Relaxed structures from a DFT study of an adlayer of Cp on Sc/Si-terminated ScSi(010) (axes c < a < b)

They can include metastable forms and reference structures, such as a clean host or a free molecule. Learned potentials proposed many of the starting structures, and made any amorphous part.

A slab (C35H35Sc44Si44), relaxed in rev-vdW-DF2 with the first 44 atoms held:
158
Lattice="13.552 0 0 -4.034 11.804 0 0 0 27.5" pbc="T T F"
Sc 0.741 0.536 6
Sc 8.998 1.61 6
Sc 3.703 2.683 6
Sc 11.96 3.756 6
Sc 6.666 4.829 6
Sc 1.371 5.902 6
Sc 9.628 6.975 6
Sc 4.334 8.048 6
Sc -0.961 9.121 6
Sc 7.296 10.194 6
Sc 2.001 11.267 6
Si 3.388 0 6.562
Si 11.645 1.073 6.562
Si 6.35 2.146 6.562
Si 1.056 3.219 6.562
Si 9.313 4.292 6.562
Si 4.018 5.365 6.562
Si -1.276 6.439 6.562
Si 6.981 7.512 6.562
Si 1.686 8.585 6.562
Si 9.943 9.658 6.562
Si 4.649 10.731 6.562
Si 10.164 0 8.182
Si 4.869 1.073 8.182
Si -0.425 2.146 8.182
Si 7.832 3.219 8.182
Si 2.537 4.292 8.182
Si 10.794 5.365 8.182
Si 5.5 6.439 8.182
Si 0.205 7.512 8.182
Si 8.462 8.585 8.182
Si 3.167 9.658 8.182
Si -2.127 10.731 8.182
Sc 7.517 0.536 8.744
Sc 2.222 1.61 8.744
Sc 10.479 2.683 8.744
Sc 5.184 3.756 8.744
Sc -0.11 4.829 8.744
Sc 8.147 5.902 8.744
Sc 2.852 6.975 8.744
Sc -2.442 8.048 8.744
Sc 5.815 9.121 8.744
Sc 0.52 10.194 8.744
Sc 8.777 11.267 8.744
Sc 4.877 1.075 10.942
Sc 7.848 3.228 10.945
Sc 2.527 4.293 10.947
Sc 5.504 6.43 10.942
Sc 8.471 8.589 10.949
Sc 3.169 9.654 10.935
Sc -2.121 10.732 10.948
Sc -0.409 2.159 10.967
Sc 10.787 5.353 10.969
Sc 0.214 7.522 10.954
Sc 6.141 11.79 10.952
Si 7.534 0.541 11.466
Si 2.235 1.608 11.492
Si 10.498 2.668 11.505
Si 5.186 3.755 11.473
Si -0.119 4.845 11.542
Si 8.149 5.915 11.523
Si 2.851 6.97 11.472
Si -2.43 8.04 11.5
Si 5.83 9.111 11.49
Si 0.517 10.199 11.517
Si 8.782 11.278 11.536
Si 4.355 7.998 13.026
Si 2.016 11.308 13.038
Si 0.785 0.569 13.096
Si 9.03 1.57 13.067
Si 3.726 2.67 13.058
Si 11.938 3.735 13.113
Si 6.636 4.827 13.061
Si 1.385 5.959 13.089
Si 9.644 6.983 13.099
Si -0.957 9.108 13.092
Si 7.276 10.169 13.103
Sc 9.951 9.678 13.639
Sc 4.565 10.678 13.694
Sc 6.396 2.177 13.751
Sc 1.099 3.294 13.764
Sc 9.252 4.266 13.773
Sc 3.977 5.331 13.785
Sc 1.777 8.665 13.818
Sc 3.419 0.004 13.922
Sc -1.263 6.46 13.933
Sc 11.697 1.024 13.96
Sc 6.987 7.499 13.957
H 4.646 9.275 15.303
H 7.509 1.336 15.505
H 2.325 2.657 15.492
H 9.535 2.877 15.529
H 4.487 4.036 15.588
H 2.848 7.472 15.61
H 0.687 9.609 15.831
C 3.69 9.569 15.777
H -0.524 4.114 15.909
C 0.157 10.553 15.881
H 9.64 11.182 15.908
C 4.827 0.004 16.001
H 5.901 0.143 15.997
C 12.83 0.063 15.975
C 7.424 2.34 15.969
C 8.606 3.191 16.03
C 2.319 3.635 16.002
C 3.551 4.424 16.04
H 10.489 4.925 16.034
H 6.606 5.016 15.966
C -0.848 5.142 15.98
C 11.356 5.58 16.021
C 6.804 6.081 16.022
H 9.023 6.156 16.005
C 8.082 6.68 16.047
C 12.921 1.478 16.081
H 0.286 2.057 16.107
C -0.012 6.265 16.14
C 2.8 8.462 16.091
H 7.051 10.513 16.076
C -1.237 10.745 16.085
C 7.439 11.516 16.116
H 1.071 6.235 16.205
C -2.19 6.986 16.222
C 5.846 7.11 16.169
C 7.921 8.078 16.231
H -1.982 9.952 16.164
C 2.585 0.32 16.321
C 10.722 0.891 16.316
C 3.838 0.973 16.265
C 11.62 1.983 16.31
H 4.772 7.002 16.25
C -0.843 7.401 16.29
C 6.534 8.333 16.332
H 10.496 7.62 16.375
H 8.711 8.809 16.411
H 9.656 0.955 16.508
H 4.009 2.024 16.464
H 11.368 3.012 16.53
H -0.509 8.399 16.527
H 1.649 0.781 16.602
H 6.055 9.248 16.65
C 3.655 10.438 16.917
H 4.229 11.355 17.05
C 6.704 2.552 17.178
C 1.665 3.841 17.241
C 8.568 3.861 17.272
C 3.573 5.081 17.299
C 2.256 8.692 17.365
H 5.796 2.042 17.487
H 0.734 3.387 17.574
H 9.309 4.557 17.662
H 4.378 5.699 17.687
C 7.386 3.504 17.945
H 1.551 8.042 17.882
C 2.761 9.918 17.854
C 2.409 4.754 18.004
H 2.484 10.388 18.796
H 7.055 3.905 18.901
H 2.129 5.137 18.985

A slab (C35H35Sc44Si44), relaxed in rev-vdW-DF2 with the first 44 atoms held:
158
Lattice="13.552 0 0 -4.034 11.804 0 0 0 27.5" pbc="T T F"
Sc 0.741 0.536 6
Sc 8.998 1.61 6
Sc 3.703 2.683 6
Sc 11.96 3.756 6
Sc 6.666 4.829 6
Sc 1.371 5.902 6
Sc 9.628 6.975 6
Sc 4.334 8.048 6
Sc -0.961 9.121 6
Sc 7.296 10.194 6
Sc 2.001 11.267 6
Si 3.388 0 6.562
Si 11.645 1.073 6.562
Si 6.35 2.146 6.562
Si 1.056 3.219 6.562
Si 9.313 4.292 6.562
Si 4.018 5.365 6.562
Si -1.276 6.439 6.562
Si 6.981 7.512 6.562
Si 1.686 8.585 6.562
Si 9.943 9.658 6.562
Si 4.649 10.731 6.562
Si 10.164 0 8.182
Si 4.869 1.073 8.182
Si -0.425 2.146 8.182
Si 7.832 3.219 8.182
Si 2.537 4.292 8.182
Si 10.794 5.365 8.182
Si 5.5 6.439 8.182
Si 0.205 7.512 8.182
Si 8.462 8.585 8.182
Si 3.167 9.658 8.182
Si -2.127 10.731 8.182
Sc 7.517 0.536 8.744
Sc 2.222 1.61 8.744
Sc 10.479 2.683 8.744
Sc 5.184 3.756 8.744
Sc -0.11 4.829 8.744
Sc 8.147 5.902 8.744
Sc 2.852 6.975 8.744
Sc -2.442 8.048 8.744
Sc 5.815 9.121 8.744
Sc 0.52 10.194 8.744
Sc 8.777 11.267 8.744
Sc -0.444 2.139 10.945
Sc 2.53 4.284 10.931
Sc 5.51 6.446 10.939
Sc 0.2 7.51 10.939
Sc 3.171 9.644 10.95
Sc 10.173 0.008 10.965
Sc 4.873 1.076 10.951
Sc 7.817 3.2 10.96
Sc 10.796 5.375 10.95
Sc 8.461 8.58 10.959
Sc -2.125 10.729 10.95
Si 7.527 0.516 11.498
Si 2.216 1.609 11.493
Si 10.46 2.694 11.534
Si 5.169 3.762 11.5
Si -0.121 4.826 11.475
Si 8.16 5.893 11.489
Si 2.86 6.964 11.48
Si -2.447 8.051 11.531
Si 5.819 9.135 11.529
Si 0.525 10.19 11.475
Si 8.778 11.256 11.506
Si 1.39 5.863 13.031
Si 0.755 0.502 13.067
Si 8.973 1.574 13.102
Si 3.669 2.71 13.101
Si 11.949 3.812 13.083
Si 6.675 4.823 13.056
Si 9.623 6.944 13.09
Si 4.315 8.034 13.076
Si -0.949 9.154 13.071
Si 7.311 10.222 13.119
Si 2.019 11.227 13.06
Sc 6.285 2.124 13.73
Sc 0.985 3.182 13.725
Sc 6.964 7.514 13.678
Sc 1.629 8.529 13.738
Sc 3.449 0.045 13.767
Sc 11.687 1.156 13.769
Sc 4.043 5.405 13.812
Sc -1.178 6.497 13.826
Sc 9.283 4.29 13.924
Sc 9.941 9.63 13.931
Sc 4.647 10.668 13.966
H 1.415 1.874 15.502
H 5.69 4.991 15.473
H 1.926 7.205 15.498
H 12.796 0.461 15.58
H 6.439 0.874 15.633
H 0.118 5.383 15.595
H 3.076 4.417 15.729
H -2.383 7.401 15.847
H 0.449 10.963 15.775
C 5.419 1.204 15.87
H 9.964 1.918 15.903
C 0.475 2.3 15.908
C 0.911 7.483 15.855
C 10.626 8.337 15.902
C 4.352 0.229 15.992
C 12.831 1.468 16.023
H 7.412 2.748 16.037
C 9.639 2.948 15.966
C 8.289 3.388 15.994
C 9.22 8.508 16.035
H 6.404 8.903 16.039
C 5.592 9.629 16.036
C 10.474 4.074 16.126
C 4.982 5.579 16.068
C -0.018 6.375 16.05
H 8.481 7.705 16.075
H 3.803 8.311 16.099
C 4.213 9.317 16.086
C -2.31 9.595 16.073
H -1.239 9.753 16.111
H 11.557 4.056 16.185
C 8.295 4.79 16.198
C 3.583 5.275 16.201
C 3.5 10.528 16.242
C 5.728 11.038 16.169
C 9.64 5.207 16.275
C 8.981 9.88 16.284
C -3.325 10.547 16.298
C 4.434 11.59 16.306
H 6.656 11.596 16.257
H 7.424 5.41 16.365
H 2.429 10.635 16.371
H 8.245 0.822 16.528
H 9.969 6.204 16.521
H 8.023 10.324 16.51
H -3.184 11.598 16.504
C 5.078 2.296 16.712
C 3.399 0.765 16.887
H 5.661 3.193 16.903
C 0.753 8.331 16.996
C 0.507 3.129 17.061
C 5.34 6.405 17.166
H 1.346 9.213 17.229
H 2.517 0.258 17.262
C 12.219 1.793 17.251
C 3.831 2.04 17.293
H 1.285 3.85 17.301
C -0.691 6.588 17.267
C 3.12 5.912 17.372
H 6.329 6.808 17.385
H 11.321 1.342 17.669
H -1.441 5.929 17.703
H 2.102 5.886 17.757
C -0.241 7.804 17.824
C -0.605 2.834 17.86
H 3.297 2.711 17.962
C 4.197 6.607 17.955
H -0.612 8.258 18.742
H -0.869 3.328 18.794
H 4.138 7.24 18.839

A slab (C35H35Sc44Si44), relaxed in rev-vdW-DF2 with the first 44 atoms held:
158
Lattice="13.552 0 0 -4.034 11.804 0 0 0 27.5" pbc="T T F"
Sc 0.741 0.536 6
Sc 8.998 1.61 6
Sc 3.703 2.683 6
Sc 11.96 3.756 6
Sc 6.666 4.829 6
Sc 1.371 5.902 6
Sc 9.628 6.975 6
Sc 4.334 8.048 6
Sc -0.961 9.121 6
Sc 7.296 10.194 6
Sc 2.001 11.267 6
Si 3.388 0 6.562
Si 11.645 1.073 6.562
Si 6.35 2.146 6.562
Si 1.056 3.219 6.562
Si 9.313 4.292 6.562
Si 4.018 5.365 6.562
Si -1.276 6.439 6.562
Si 6.981 7.512 6.562
Si 1.686 8.585 6.562
Si 9.943 9.658 6.562
Si 4.649 10.731 6.562
Si 10.164 0 8.182
Si 4.869 1.073 8.182
Si -0.425 2.146 8.182
Si 7.832 3.219 8.182
Si 2.537 4.292 8.182
Si 10.794 5.365 8.182
Si 5.5 6.439 8.182
Si 0.205 7.512 8.182
Si 8.462 8.585 8.182
Si 3.167 9.658 8.182
Si -2.127 10.731 8.182
Sc 7.517 0.536 8.744
Sc 2.222 1.61 8.744
Sc 10.479 2.683 8.744
Sc 5.184 3.756 8.744
Sc -0.11 4.829 8.744
Sc 8.147 5.902 8.744
Sc 2.852 6.975 8.744
Sc -2.442 8.048 8.744
Sc 5.815 9.121 8.744
Sc 0.52 10.194 8.744
Sc 8.777 11.267 8.744
Sc 4.874 1.07 10.945
Sc -0.428 2.168 10.949
Sc 2.537 4.29 10.928
Sc 10.795 5.372 10.943
Sc 0.216 7.528 10.943
Sc -2.135 10.734 10.946
Sc 7.832 3.218 10.957
Sc 5.511 6.425 10.951
Sc 8.483 8.599 10.965
Sc 3.184 9.665 10.956
Sc 6.118 11.796 10.966
Si 7.511 0.543 11.525
Si 2.211 1.608 11.47
Si 10.48 2.68 11.52
Si 5.199 3.751 11.498
Si -0.122 4.843 11.495
Si 8.15 5.907 11.526
Si 2.876 6.981 11.463
Si -2.427 8.052 11.501
Si 5.833 9.103 11.517
Si 0.53 10.206 11.486
Si 8.77 11.294 11.513
Si 3.718 2.639 13.019
Si 1.376 5.936 13.008
Si 0.729 0.599 13.085
Si 8.985 1.596 13.117
Si 11.963 3.78 13.088
Si 6.649 4.817 13.112
Si 9.669 6.995 13.096
Si 4.359 7.996 13.099
Si -0.932 9.135 13.064
Si 7.304 10.203 13.085
Si 1.98 11.276 13.095
Sc 9.31 4.297 13.64
Sc 3.911 5.321 13.688
Sc 3.32 0.002 13.763
Sc 1.125 3.305 13.799
Sc 1.753 8.565 13.77
Sc 9.975 9.727 13.756
Sc 4.632 10.657 13.753
Sc 11.645 1.135 13.92
Sc -1.242 6.503 13.907
Sc 7.048 7.475 13.914
Sc 6.357 2.143 14.021
H 3.818 3.869 15.214
H -2.303 9.231 15.517
H 2.042 2.114 15.649
H 1.389 9.753 15.631
H -0.201 10.695 15.612
H 3.481 11.199 15.552
C 2.902 4.206 15.725
H 0.071 4.399 15.834
H 1.311 6.708 15.846
C -0.437 5.353 15.885
C 0.234 6.596 15.913
C 8.212 8.247 15.937
H 9.095 8.883 15.933
C 10.613 0.442 16.024
C 2.343 9.36 16.027
C -2.346 10.209 16.018
C 3.529 10.207 16.022
C -1.155 11.054 16.043
H 5.679 11.638 16.035
C 10.67 1.858 16.12
C 2.016 3.119 16.102
C -1.813 5.591 16.141
H 9.103 6.199 16.102
C 8.222 6.833 16.069
C 6.864 8.681 16.052
H 6.516 9.701 16.051
H 8.212 10.723 16.081
C 7.909 11.757 16.068
C 12.817 1.053 16.167
C 5.139 2.115 16.232
C 12.028 2.226 16.21
H 9.821 2.53 16.195
C 7.241 3.024 16.209
C 5.858 3.324 16.165
H 5.395 4.298 16.188
C 6.893 6.412 16.244
C 6.046 7.545 16.216
C -0.713 7.601 16.195
H 0.342 0.984 16.267
C 6.067 1.06 16.34
C 7.365 1.617 16.328
H 4.061 2.032 16.279
H 8.048 3.754 16.296
H 10.972 4.829 16.28
C -1.98 6.986 16.325
H 12.394 3.224 16.383
H 4.97 7.567 16.357
H -0.501 8.649 16.372
H 5.819 0.015 16.496
H 8.287 1.078 16.489
H 6.597 5.401 16.451
H 10.659 7.487 16.622
C 2.938 5.101 16.842
H 3.522 6.02 16.917
C 2.379 8.614 17.238
C 4.222 9.955 17.226
C -3.02 10.421 17.242
C -1.168 11.746 17.284
C 1.533 3.387 17.393
H 1.621 7.919 17.587
H 9.622 9.93 17.582
H 5.132 10.44 17.574
H 3.633 0.615 17.656
C 2.08 4.615 17.831
C 3.541 8.953 17.94
H 0.84 2.763 17.955
C -2.323 11.387 17.987
H 1.851 5.11 18.774
H 3.864 8.52 18.886
H -2.628 11.784 18.954

A slab (C35H35Sc44Si44), relaxed in rev-vdW-DF2 with the first 44 atoms held:
158
Lattice="13.552 0 0 -4.034 11.804 0 0 0 27.5" pbc="T T F"
Sc 0.741 0.536 6
Sc 8.998 1.61 6
Sc 3.703 2.683 6
Sc 11.96 3.756 6
Sc 6.666 4.829 6
Sc 1.371 5.902 6
Sc 9.628 6.975 6
Sc 4.334 8.048 6
Sc -0.961 9.121 6
Sc 7.296 10.194 6
Sc 2.001 11.267 6
Si 3.388 0 6.562
Si 11.645 1.073 6.562
Si 6.35 2.146 6.562
Si 1.056 3.219 6.562
Si 9.313 4.292 6.562
Si 4.018 5.365 6.562
Si -1.276 6.439 6.562
Si 6.981 7.512 6.562
Si 1.686 8.585 6.562
Si 9.943 9.658 6.562
Si 4.649 10.731 6.562
Si 10.164 0 8.182
Si 4.869 1.073 8.182
Si -0.425 2.146 8.182
Si 7.832 3.219 8.182
Si 2.537 4.292 8.182
Si 10.794 5.365 8.182
Si 5.5 6.439 8.182
Si 0.205 7.512 8.182
Si 8.462 8.585 8.182
Si 3.167 9.658 8.182
Si -2.127 10.731 8.182
Sc 7.517 0.536 8.744
Sc 2.222 1.61 8.744
Sc 10.479 2.683 8.744
Sc 5.184 3.756 8.744
Sc -0.11 4.829 8.744
Sc 8.147 5.902 8.744
Sc 2.852 6.975 8.744
Sc -2.442 8.048 8.744
Sc 5.815 9.121 8.744
Sc 0.52 10.194 8.744
Sc 8.777 11.267 8.744
Sc 4.864 1.067 10.944
Sc 7.835 3.218 10.95
Sc 2.536 4.297 10.933
Sc 10.793 5.373 10.95
Sc 0.208 7.528 10.939
Sc -0.432 2.168 10.951
Sc 5.512 6.423 10.95
Sc 8.477 8.602 10.969
Sc 3.181 9.665 10.953
Sc -2.139 10.736 10.951
Sc 6.113 11.795 10.968
Si 7.508 0.544 11.516
Si 2.204 1.613 11.467
Si 10.48 2.68 11.528
Si 5.196 3.748 11.501
Si -0.131 4.84 11.485
Si 8.154 5.913 11.52
Si 2.881 6.987 11.453
Si -2.434 8.049 11.515
Si 5.827 9.101 11.524
Si 0.522 10.199 11.486
Si 8.764 11.298 11.518
Si 3.703 2.648 13.021
Si 1.362 5.965 12.97
Si 0.724 0.611 13.093
Si 8.976 1.594 13.116
Si 11.973 3.781 13.1
Si 6.672 4.814 13.089
Si 9.654 6.996 13.118
Si 4.345 7.983 13.1
Si -0.937 9.128 13.074
Si 7.296 10.202 13.091
Si 1.977 11.272 13.082
Sc 9.316 4.293 13.644
Sc 3.974 5.268 13.74
Sc 3.323 0.012 13.758
Sc 1.138 3.309 13.779
Sc 1.751 8.583 13.775
Sc 9.965 9.743 13.751
Sc 4.623 10.66 13.76
Sc 11.625 1.131 13.934
Sc 7.003 7.457 13.922
Sc 6.328 2.127 13.95
Sc -1.25 6.477 13.961
H 2.103 5.082 14.899
H 1.895 2.229 15.514
H -2.421 9.181 15.513
H 3.447 11.236 15.543
H 1.346 9.793 15.608
H -0.309 10.595 15.554
C 2.571 4.44 15.695
H 5.079 4.261 15.936
C 10.524 0.462 16.017
H 3.887 1.948 16.031
C 4.962 2.075 16.045
C 5.616 3.322 15.976
H 0.021 4.399 16.014
C -0.512 5.343 16.023
C 0.128 6.6 16.041
H 1.2 6.754 16.003
C 8.065 8.187 16.001
C 6.73 8.67 16.046
H 8.967 8.793 15.998
C 2.291 9.411 16.037
H 6.419 9.702 16.029
C -2.451 10.171 15.997
C 3.484 10.249 16.029
C -1.239 10.985 16.008
H 5.571 11.686 16.021
C 10.609 1.878 16.112
C 7.009 3.097 16.144
C 1.955 3.174 16.095
C 8.018 6.773 16.132
H 8.092 10.708 16.108
C 7.809 11.748 16.092
C 12.737 1.027 16.204
C 11.974 2.216 16.23
H 9.768 2.566 16.172
H 7.778 3.864 16.243
C 11.648 5.562 16.193
H 8.876 6.11 16.215
C 6.663 6.401 16.249
C -0.849 7.595 16.246
C 5.865 7.565 16.18
H 0.26 0.943 16.317
C 5.933 1.077 16.268
C 7.2 1.704 16.325
H 10.888 4.79 16.318
C -2.109 6.958 16.331
H 4.785 7.622 16.279
H 5.733 0.027 16.45
H 12.364 3.203 16.407
H -0.655 8.648 16.406
H 6.305 5.409 16.465
H 8.137 1.219 16.566
H 10.503 7.442 16.564
C 2.842 5.137 16.914
H 3.164 6.177 16.981
C -3.092 10.379 17.241
C 2.296 8.703 17.27
C 4.155 10.021 17.252
C -1.205 11.658 17.257
C 1.962 3.12 17.496
H 3.619 0.51 17.612
H 1.519 8.035 17.631
H 9.547 9.905 17.594
H 5.067 10.502 17.598
C 2.516 4.318 17.996
C 3.451 9.049 17.982
C -2.353 11.314 17.983
H 1.653 2.262 18.087
H 3.752 8.639 18.945
H 2.639 4.571 19.048
H -2.627 11.697 18.965

A slab (C40H40Sc44Si44), relaxed in rev-vdW-DF2 with the first 44 atoms held:
168
Lattice="13.552 0 0 -4.034 11.804 0 0 0 27.5" pbc="T T F"
Sc 0.741 0.536 6
Sc 8.998 1.61 6
Sc 3.703 2.683 6
Sc 11.96 3.756 6
Sc 6.666 4.829 6
Sc 1.371 5.902 6
Sc 9.628 6.975 6
Sc 4.334 8.048 6
Sc -0.961 9.121 6
Sc 7.296 10.194 6
Sc 2.001 11.267 6
Si 3.388 0 6.562
Si 11.645 1.073 6.562
Si 6.35 2.146 6.562
Si 1.056 3.219 6.562
Si 9.313 4.292 6.562
Si 4.018 5.365 6.562
Si -1.276 6.439 6.562
Si 6.981 7.512 6.562
Si 1.686 8.585 6.562
Si 9.943 9.658 6.562
Si 4.649 10.731 6.562
Si 10.164 0 8.182
Si 4.869 1.073 8.182
Si -0.425 2.146 8.182
Si 7.832 3.219 8.182
Si 2.537 4.292 8.182
Si 10.794 5.365 8.182
Si 5.5 6.439 8.182
Si 0.205 7.512 8.182
Si 8.462 8.585 8.182
Si 3.167 9.658 8.182
Si -2.127 10.731 8.182
Sc 7.517 0.536 8.744
Sc 2.222 1.61 8.744
Sc 10.479 2.683 8.744
Sc 5.184 3.756 8.744
Sc -0.11 4.829 8.744
Sc 8.147 5.902 8.744
Sc 2.852 6.975 8.744
Sc -2.442 8.048 8.744
Sc 5.815 9.121 8.744
Sc 0.52 10.194 8.744
Sc 8.777 11.267 8.744
Sc 4.864 1.082 10.946
Sc -0.431 2.146 10.921
Sc 2.557 4.295 10.94
Sc 0.186 7.509 10.943
Sc 3.16 9.639 10.934
Sc 6.129 11.794 10.927
Sc 7.823 3.222 10.963
Sc 10.796 5.384 10.972
Sc 5.523 6.439 10.983
Sc 8.454 8.568 10.98
Sc -2.132 10.745 10.952
Si 7.508 0.514 11.459
Si 2.225 1.635 11.47
Si 10.477 2.683 11.499
Si 5.197 3.773 11.534
Si -0.098 4.821 11.462
Si 2.865 6.97 11.497
Si -2.471 8.055 11.54
Si 5.804 9.113 11.521
Si 0.503 10.189 11.465
Si 8.769 11.264 11.485
Si 8.163 5.9 11.584
Si 0.741 0.581 13.007
Si 8.967 1.562 13.024
Si 12.001 3.777 13.038
Si 1.385 5.862 13.028
Si 2.002 11.221 13.021
Si 3.688 2.69 13.083
Si 4.312 8.051 13.114
Si -0.981 9.157 13.077
Si 7.297 10.189 13.062
Si 6.68 4.825 13.168
Si 9.636 6.987 13.192
Sc 11.606 1.093 13.689
Sc 1.598 8.552 13.704
Sc 3.415 0.031 13.797
Sc 6.313 2.077 13.757
Sc -1.191 6.473 13.827
Sc 4.667 10.765 13.818
Sc 1.015 3.203 13.854
Sc 9.381 4.155 13.877
Sc 4.027 5.369 13.911
Sc 9.943 9.796 13.911
Sc 6.947 7.554 14.035
H 6.619 0.544 15.433
H -0.039 1.654 15.4
H 1.914 7.391 15.533
H 6.346 10.513 15.521
H 2.403 2.787 15.612
H 2.539 5.596 15.559
H 5.253 7.758 15.645
H 0.472 10.897 15.638
H 4.646 3.909 15.651
H 0.111 5.537 15.681
H 7.422 6.119 15.672
H 3.778 9.701 15.656
C 5.677 0.994 15.797
H 10.978 1.946 15.801
C 10.331 2.827 15.761
C 0.884 7.641 15.845
H 1.584 0.351 15.892
C 8.926 2.782 15.948
C 10.759 4.168 15.937
C 9.179 11.025 15.946
C -2.962 11.196 15.899
H 12.467 0.014 16.035
C 4.502 0.149 15.961
H 8.343 1.867 16.002
H 11.798 4.48 15.974
C -0.097 6.573 16.002
C 0.204 2.465 16.099
C 3.465 5.793 16.128
H -1.308 9.71 16.126
C 8.909 9.653 16.144
C -2.368 9.923 16.053
C 4.184 10.606 16.149
C 5.56 11.048 16.065
C 1.499 3.107 16.162
C 8.48 4.098 16.19
C 9.618 4.957 16.176
C 10.147 8.968 16.198
C 4.519 4.819 16.255
H 9.615 6.028 16.328
C 6.131 7.856 16.303
H 7.924 9.235 16.306
H 7.459 4.391 16.406
C 7.236 6.948 16.366
H 10.285 7.912 16.391
C 5.652 1.94 16.846
C 0.659 8.559 16.908
C 3.818 0.619 17.11
H 6.427 2.671 17.052
C -0.892 6.9 17.121
H 1.261 9.44 17.125
C 9.851 0.01 17.226
C -0.447 2.703 17.325
C 3.437 6.543 17.336
C 3.648 11.121 17.348
C 1.594 3.718 17.438
H 2.913 0.197 17.541
H 10.811 0.439 17.508
C 5.125 5.019 17.51
H -1.698 6.29 17.528
C 6.079 8.534 17.548
C 4.499 1.736 17.618
H 12.114 2.362 17.612
C 7.848 7.099 17.633
H 2.737 7.334 17.585
C -0.436 8.119 17.661
H 2.629 10.987 17.706
H 2.45 4.271 17.809
H 5.321 9.249 17.849
H 5.965 4.47 17.927
C 8.679 0.067 17.997
H 8.715 6.566 18.011
C 0.406 3.479 18.135
C 4.456 6.067 18.167
C 7.135 8.078 18.345
H 4.177 2.347 18.457
H -0.875 8.64 18.511
H 8.55 0.625 18.923
H 0.161 3.864 19.124
H 4.734 6.484 19.131
H 7.385 8.446 19.339

A slab (C40H40Sc44Si44), relaxed in rev-vdW-DF2 with the first 44 atoms held:
168
Lattice="13.552 0 0 -4.034 11.804 0 0 0 27.5" pbc="T T F"
Sc 0.741 0.536 6
Sc 8.998 1.61 6
Sc 3.703 2.683 6
Sc 11.96 3.756 6
Sc 6.666 4.829 6
Sc 1.371 5.902 6
Sc 9.628 6.975 6
Sc 4.334 8.048 6
Sc -0.961 9.121 6
Sc 7.296 10.194 6
Sc 2.001 11.267 6
Si 3.388 0 6.562
Si 11.645 1.073 6.562
Si 6.35 2.146 6.562
Si 1.056 3.219 6.562
Si 9.313 4.292 6.562
Si 4.018 5.365 6.562
Si -1.276 6.439 6.562
Si 6.981 7.512 6.562
Si 1.686 8.585 6.562
Si 9.943 9.658 6.562
Si 4.649 10.731 6.562
Si 10.164 0 8.182
Si 4.869 1.073 8.182
Si -0.425 2.146 8.182
Si 7.832 3.219 8.182
Si 2.537 4.292 8.182
Si 10.794 5.365 8.182
Si 5.5 6.439 8.182
Si 0.205 7.512 8.182
Si 8.462 8.585 8.182
Si 3.167 9.658 8.182
Si -2.127 10.731 8.182
Sc 7.517 0.536 8.744
Sc 2.222 1.61 8.744
Sc 10.479 2.683 8.744
Sc 5.184 3.756 8.744
Sc -0.11 4.829 8.744
Sc 8.147 5.902 8.744
Sc 2.852 6.975 8.744
Sc -2.442 8.048 8.744
Sc 5.815 9.121 8.744
Sc 0.52 10.194 8.744
Sc 8.777 11.267 8.744
Sc -0.423 2.14 10.943
Sc 7.81 3.217 10.94
Sc 2.513 4.283 10.936
Sc 10.778 5.382 10.944
Sc 5.507 6.425 10.949
Sc 3.163 9.646 10.946
Sc 6.13 11.784 10.938
Sc 4.861 1.081 10.964
Sc 0.215 7.533 10.962
Sc 8.475 8.58 10.98
Sc -2.127 10.733 10.972
Si 7.512 0.53 11.466
Si 2.215 1.608 11.493
Si 10.464 2.685 11.463
Si 5.161 3.756 11.469
Si -0.13 4.831 11.498
Si 8.141 5.902 11.541
Si 2.868 6.964 11.456
Si -2.422 8.064 11.533
Si 5.833 9.106 11.524
Si 0.505 10.202 11.506
Si 8.77 11.249 11.536
Si 9.002 1.581 13.032
Si 3.666 2.722 13.049
Si 11.898 3.78 13.044
Si 1.39 5.925 12.999
Si 1.999 11.274 13.047
Si 0.777 0.52 13.069
Si 6.61 4.78 13.066
Si 9.664 6.99 13.09
Si 4.344 7.982 13.051
Si -0.946 9.175 13.145
Si 7.282 10.193 13.161
Sc 11.661 1.175 13.717
Sc 4.584 10.693 13.71
Sc 6.367 2.119 13.802
Sc 0.933 3.204 13.836
Sc 9.232 4.259 13.806
Sc -1.233 6.437 13.848
Sc 1.75 8.605 13.821
Sc 3.953 5.335 13.897
Sc 6.993 7.422 13.924
Sc 3.493 0.152 14.048
Sc 9.906 9.649 14
H 2.227 5.203 15.22
H 4.813 4.112 15.397
H 4.987 9.367 15.403
H 9.381 11.294 15.413
H 7.796 1.288 15.505
H 9.86 2.846 15.462
H 0.644 1.346 15.559
H 3.031 7.763 15.64
H -2.02 9.727 15.626
H 11.695 0.332 15.702
C -0.243 5.262 15.742
C 4.678 1.465 15.783
H 5.364 2.317 15.791
H 0.379 4.373 15.806
H 9.056 5.785 15.758
C 8.182 6.42 15.834
C 0.209 6.606 15.835
H 1.245 6.925 15.85
C 4.049 9.733 15.859
C 5.058 0.121 16.023
C 11.975 1.357 16.03
C -0.192 1.853 16.044
C 8.929 3.175 15.967
H 6.57 4.942 16.02
C -1.636 5.253 15.996
C 6.86 5.981 16.006
C 8.211 7.822 15.998
C 2.941 8.8 16.01
H 2.026 11.518 15.966
C 3.295 1.603 16.112
C 7.805 2.247 16.051
H 11.325 4.348 16.095
C 2.853 5.042 16.114
C -0.9 7.415 16.122
H 9.111 8.419 16.069
H 2.761 2.55 16.174
C 4.214 4.6 16.186
C -2.047 6.588 16.216
C 9.544 10.571 16.217
C 6.046 7.119 16.25
C 6.895 8.256 16.261
H -0.847 8.477 16.294
C -2.859 9.734 16.332
C -0.129 11.223 16.423
C 2.827 0.346 16.512
H 10.519 6.931 16.495
H 4.988 7.104 16.495
H 6.626 9.274 16.523
H -0.144 10.188 16.738
H 1.833 0.129 16.886
C 4.035 10.59 16.988
C 11.376 1.8 17.237
C -0.039 2.585 17.24
C 8.987 3.845 17.22
C 2.295 9.126 17.226
H 4.744 11.391 17.198
C 7.232 2.399 17.333
C 2.415 5.266 17.445
C 4.578 4.538 17.54
H 9.725 4.585 17.523
C 8.864 10.559 17.452
H 10.365 1.558 17.559
H 0.879 3.074 17.568
H 6.385 1.839 17.725
H 1.445 5.643 17.75
H 1.451 8.592 17.661
C -2.828 9.244 17.658
H 7.95 11.092 17.695
C 2.943 10.235 17.8
C 12.297 2.576 17.948
H 5.547 4.237 17.922
C 7.942 3.395 18.029
H -2.079 8.591 18.097
C 3.475 4.952 18.307
C 9.595 9.743 18.331
H 2.64 10.744 18.714
H 12.107 3.084 18.893
H 7.712 3.76 19.03
H 3.459 5.055 19.39
H 9.311 9.502 19.354
